Relaxed crystal structures

DyFeAl4 (Pmma), relaxed in r2SCAN:
{"group": "Pmma", "cell": {"a": 7.616, "b": 3.997, "c": 6.722}, "sites": [["Dy", "2e", 0.25, 0, 0.3798], ["Fe", "2e", 0.25, 0, 0.8065], ["Al", "2a", 0, 0, 0], ["Al", "2f", 0.25, 0.5, 0.0408], ["Al", "4j", 0.0687, 0.5, 0.6939]]}

DyFeAl4 (P21/m), relaxed in r2SCAN:
{"group": "P2_1/m", "cell": {"a": 4.102, "b": 6.474, "c": 8.04, "beta": 103.45}, "sites": [["Dy", "2e", 0.3928, 0.25, 0.7613], ["Fe", "2e", 0.6902, 0.25, 0.4526], ["Al", "2a", 0, 0, 0], ["Al", "2e", 0.5712, 0.25, 0.1532], ["Al", "4f", 0.1627, 0.0529, 0.3702]]}

Y2FeAl4Ge2 (I4/mmm), relaxed in r2SCAN:
{"group": "I4/mmm", "cell": {"a": 4.13, "c": 19.571}, "sites": [["Y", "4e", 0, 0, 0.1835], ["Fe", "2a", 0, 0, 0], ["Al", "8g", 0, 0.5, 0.0656], ["Ge", "4e", 0, 0, 0.3363]]}
